Relaxed structures from a DFT study of SiH3Cl adsorbed on Co/Si-terminated CoSi(100)

They can include metastable forms and reference structures, such as a clean host or a free molecule. Learned potentials proposed many of the starting structures, and made any amorphous part.

A slab (ClCo48H3Si49), relaxed in rev-vdW-DF2 with the first 48 atoms held:
101
Lattice="12.4992 0 0 -3.1248 9.3744 0 0 0 22.5" pbc="T T F"
Co 0 2.219 6
Co 6.25 2.219 6
Co 3.125 5.344 6
Co 9.374 5.344 6
Co 0 8.469 6
Co 6.25 8.469 6
Si 0.983 0 6.055
Si 7.232 0 6.055
Si 4.107 3.125 6.055
Si 10.357 3.125 6.055
Si 0.983 6.25 6.055
Si 7.232 6.25 6.055
Si 4.687 0.58 6.874
Si 10.937 0.58 6.874
Co 2.468 1.562 6.929
Co 8.718 1.562 6.929
Si 1.562 3.704 6.874
Si 7.812 3.704 6.874
Co -0.657 4.687 6.929
Co 5.593 4.687 6.929
Si -1.562 6.829 6.874
Si 4.687 6.829 6.874
Co 2.468 7.812 6.929
Co 8.718 7.812 6.929
Co 4.687 2.468 8.21
Co 10.937 2.468 8.21
Co 1.562 5.593 8.21
Co 7.812 5.593 8.21
Co -1.562 8.718 8.21
Co 4.687 8.718 8.21
Si 0.58 1.562 8.264
Si 6.829 1.562 8.264
Si 3.704 4.687 8.264
Si 9.954 4.687 8.264
Si 0.58 7.812 8.264
Si 6.829 7.812 8.264
Co 5.344 0 9.139
Co 11.594 0 9.139
Si 3.125 0.983 9.084
Si 9.374 0.983 9.084
Co 2.219 3.125 9.139
Co 8.469 3.125 9.139
Si 0 4.107 9.084
Si 6.25 4.107 9.084
Co -0.906 6.25 9.139
Co 5.344 6.25 9.139
Si 3.125 7.232 9.084
Si 9.374 7.232 9.084
Co 0.014 2.209 10.425
Co 6.257 2.215 10.412
Co 9.389 5.337 10.425
Co 3.134 5.353 10.429
Co 0.014 8.467 10.425
Co 6.277 8.473 10.421
Si 4.103 3.127 10.478
Si 10.361 3.126 10.495
Si 7.239 6.246 10.487
Si 0.981 6.258 10.505
Si -2.137 9.367 10.498
Si 4.117 9.372 10.478
Si 4.692 0.568 11.323
Si 10.961 0.563 11.3
Co 2.485 1.536 11.314
Co 8.727 1.564 11.338
Si 1.562 3.694 11.306
Si 7.824 3.692 11.311
Co -0.644 4.657 11.312
Co 5.599 4.671 11.29
Si -1.551 6.813 11.306
Si 4.697 6.82 11.3
Co 2.473 7.816 11.346
Co 8.742 7.774 11.315
Co 4.725 2.507 12.588
Co 10.979 2.471 12.61
Co 1.6 5.611 12.618
Co 7.842 5.571 12.604
Co -1.5 8.731 12.62
Co 4.756 8.726 12.577
Si 6.837 1.532 12.728
Si 3.722 4.679 12.836
Si 6.871 7.77 12.843
Si 0.609 1.54 12.85
Si 9.963 4.627 12.883
Si 0.629 7.801 12.905
Co 2.212 3.07 13.415
Si 6.285 4.076 13.441
Co -0.924 6.186 13.404
Co 5.333 6.201 13.418
Co 8.477 9.302 13.405
Si 9.491 0.887 13.457
Si 3.226 0.957 13.467
Si 0.086 4.063 13.474
Si 3.226 7.196 13.476
Si 9.474 7.166 13.467
Co 2.265 9.335 13.518
Co 8.441 2.966 13.603
H 8.913 3.511 14.953
Cl 6.1 0.633 15.649
Si 7.713 2.261 15.601
H 6.925 3.235 16.42
H 8.646 1.548 16.526

A slab (ClCo48H3Si49), relaxed in rev-vdW-DF2 with the first 48 atoms held:
101
Lattice="12.4992 0 0 -3.1248 9.3744 0 0 0 22.5" pbc="T T F"
Co 0 2.219 6
Co 6.25 2.219 6
Co 3.125 5.344 6
Co 9.374 5.344 6
Co 0 8.469 6
Co 6.25 8.469 6
Si 0.983 0 6.055
Si 7.232 0 6.055
Si 4.107 3.125 6.055
Si 10.357 3.125 6.055
Si 0.983 6.25 6.055
Si 7.232 6.25 6.055
Si 4.687 0.58 6.874
Si 10.937 0.58 6.874
Co 2.468 1.562 6.929
Co 8.718 1.562 6.929
Si 1.562 3.704 6.874
Si 7.812 3.704 6.874
Co -0.657 4.687 6.929
Co 5.593 4.687 6.929
Si -1.562 6.829 6.874
Si 4.687 6.829 6.874
Co 2.468 7.812 6.929
Co 8.718 7.812 6.929
Co 4.687 2.468 8.21
Co 10.937 2.468 8.21
Co 1.562 5.593 8.21
Co 7.812 5.593 8.21
Co -1.562 8.718 8.21
Co 4.687 8.718 8.21
Si 0.58 1.562 8.264
Si 6.829 1.562 8.264
Si 3.704 4.687 8.264
Si 9.954 4.687 8.264
Si 0.58 7.812 8.264
Si 6.829 7.812 8.264
Co 5.344 0 9.139
Co 11.594 0 9.139
Si 3.125 0.983 9.084
Si 9.374 0.983 9.084
Co 2.219 3.125 9.139
Co 8.469 3.125 9.139
Si 0 4.107 9.084
Si 6.25 4.107 9.084
Co -0.906 6.25 9.139
Co 5.344 6.25 9.139
Si 3.125 7.232 9.084
Si 9.374 7.232 9.084
Co 0.017 2.222 10.434
Co 6.264 2.215 10.426
Co 3.142 5.336 10.421
Co 9.381 5.339 10.424
Co 0.013 8.48 10.43
Co 6.261 8.46 10.429
Si 0.989 0.004 10.498
Si 4.115 3.122 10.488
Si 10.355 3.122 10.492
Si 7.232 6.242 10.497
Si 0.986 6.264 10.47
Si 4.108 9.373 10.492
Si 4.694 0.573 11.311
Si 10.944 0.558 11.304
Co 8.737 1.532 11.313
Si 1.593 3.697 11.294
Si 7.821 3.693 11.307
Co -0.679 4.707 11.322
Co 5.619 4.658 11.311
Si -1.55 6.825 11.306
Si 4.69 6.815 11.304
Co 2.48 7.79 11.299
Co 8.736 7.78 11.309
Co 2.476 1.562 11.357
Co 4.728 2.49 12.612
Co 10.972 2.464 12.615
Co 1.593 5.608 12.561
Co 7.869 5.613 12.634
Co -1.522 8.693 12.621
Co 4.72 8.732 12.609
Si 0.617 1.493 12.845
Si 6.852 1.54 12.845
Si 3.718 4.657 12.815
Si 0.613 7.784 12.845
Si 6.837 7.789 12.838
Si 9.979 4.661 12.868
Si 0.053 3.987 13.337
Co 8.456 3.066 13.409
Co 5.316 6.188 13.412
Co 2.199 9.322 13.416
Co 8.459 9.299 13.425
Si 3.219 0.947 13.504
Si 9.457 0.926 13.476
Co 2.176 3.069 13.509
Si 6.339 4.064 13.476
Si 3.203 7.185 13.465
Si 9.447 7.179 13.459
Co -0.815 6.104 13.607
H -1.21 6.621 14.982
Si 0.216 5.584 15.545
Cl 1.801 3.849 15.685
H 1.144 6.641 16.05
H -0.567 5.025 16.686

A slab (ClCo48H3Si49), relaxed in rev-vdW-DF2 with the first 48 atoms held:
101
Lattice="12.4992 0 0 -3.1248 9.3744 0 0 0 22.5" pbc="T T F"
Co 0 2.219 6
Co 6.25 2.219 6
Co 3.125 5.344 6
Co 9.374 5.344 6
Co 0 8.469 6
Co 6.25 8.469 6
Si 0.983 0 6.055
Si 7.232 0 6.055
Si 4.107 3.125 6.055
Si 10.357 3.125 6.055
Si 0.983 6.25 6.055
Si 7.232 6.25 6.055
Si 4.687 0.58 6.874
Si 10.937 0.58 6.874
Co 2.468 1.562 6.929
Co 8.718 1.562 6.929
Si 1.562 3.704 6.874
Si 7.812 3.704 6.874
Co -0.657 4.687 6.929
Co 5.593 4.687 6.929
Si -1.562 6.829 6.874
Si 4.687 6.829 6.874
Co 2.468 7.812 6.929
Co 8.718 7.812 6.929
Co 4.687 2.468 8.21
Co 10.937 2.468 8.21
Co 1.562 5.593 8.21
Co 7.812 5.593 8.21
Co -1.562 8.718 8.21
Co 4.687 8.718 8.21
Si 0.58 1.562 8.264
Si 6.829 1.562 8.264
Si 3.704 4.687 8.264
Si 9.954 4.687 8.264
Si 0.58 7.812 8.264
Si 6.829 7.812 8.264
Co 5.344 0 9.139
Co 11.594 0 9.139
Si 3.125 0.983 9.084
Si 9.374 0.983 9.084
Co 2.219 3.125 9.139
Co 8.469 3.125 9.139
Si 0 4.107 9.084
Si 6.25 4.107 9.084
Co -0.906 6.25 9.139
Co 5.344 6.25 9.139
Si 3.125 7.232 9.084
Si 9.374 7.232 9.084
Co 0.017 2.216 10.424
Co 6.261 2.215 10.423
Co 3.138 5.34 10.428
Co 9.386 5.336 10.419
Co 0.013 8.461 10.428
Co 6.259 8.482 10.433
Si 7.231 0.006 10.505
Si 4.112 3.117 10.497
Si 10.363 3.122 10.482
Si 0.985 6.251 10.49
Si 7.231 6.252 10.48
Si -2.135 9.368 10.49
Si 4.696 0.561 11.306
Si 10.952 0.571 11.301
Co 2.498 1.526 11.315
Si 1.586 3.689 11.292
Si 7.816 3.697 11.311
Co -0.637 4.669 11.315
Co 5.606 4.667 11.305
Si -1.54 6.811 11.324
Si 4.688 6.824 11.307
Co 2.479 7.781 11.318
Co 8.726 7.79 11.288
Co 8.716 1.577 11.361
Co 4.757 2.489 12.627
Co 10.986 2.478 12.599
Co 1.606 5.606 12.607
Co 7.842 5.603 12.599
Co -1.525 8.722 12.613
Co 4.733 8.743 12.624
Si 9.951 4.646 12.748
Si 0.619 1.526 12.846
Si 3.732 4.675 12.845
Si 6.858 7.791 12.842
Si 6.87 1.546 12.869
Si 0.583 7.749 12.895
Co 2.233 3.056 13.393
Si 0.132 4.013 13.424
Co 5.332 6.201 13.42
Si 9.427 7.199 13.417
Co 2.208 9.317 13.402
Co 8.465 9.32 13.411
Si 3.23 0.923 13.467
Si 9.493 0.913 13.472
Si 6.316 4.09 13.455
Co -0.959 6.095 13.497
Si 3.214 7.194 13.474
Co 8.531 3.052 13.599
H 8.038 2.542 14.946
Si 9.296 3.805 15.573
Cl -1.567 5.431 15.7
H 10.046 2.845 16.437
H 8.33 4.563 16.426
